Hexagonal La4P2Te3 from first principles

La4P2Te3 was modelled from La4P2S3 (P-6m2; itself a randomly generated crystal) by replacing S by Te.

The geometry is from PBE (VASP, 520 eV cutoff) under symmetry constraints. Values from the machine-learned potential MACE-MPA-0 follow a separate relaxation.

Computing times, on virtual CPUs of a shared server
Method | k-points | One run
PBE (VASP) | 4×4×7 | 8.2 min on 1 CPU
MACE-MPA-0 | n/a | under 1 s on 1 CPU
One run is the wall time to compute the 9-atom cell from scratch, at fixed geometry with those k-points, plus any analysis of its bands, orbitals and charges, which differs between methods.

A machine-learned potential finds that this structure, once disturbed, distorts and gains at least 362 meV per atom. The formation energy's elemental references include orthorhombic P.

{"space_group": "P-6m2 (No. 187)", "abc_angstrom": [9.43, 9.43, 4.174], "angles": [90, 90, 120], "sites": [["P", "1a", 0, 0, 0], ["P", "1e", 0.6667, 0.3333, 0], ["Te", "3k", 0.1944, 0.3888, 0.5], ["La", "3k", 0.3485, 0.1742, 0.5], ["La", "1c", 0.3333, 0.6667, 0]]}

Formation energy (eV/atom): PBE gives −1.001, MACE-MPA-0 gives −1.000
Volume per atom (Å³): PBE gives 35.72, MACE-MPA-0 gives 35.31

It has no band gap in PBE. PBE in the program GPAW has no result, as it didn't converge within the allowed steps. RPBE+D3 in the program GPAW has no result, as it didn't converge within the allowed steps.

At 0 K, MACE-MPA-0 finds it unstable, with imaginary vibration at the zone centre (down to 110i cm⁻¹).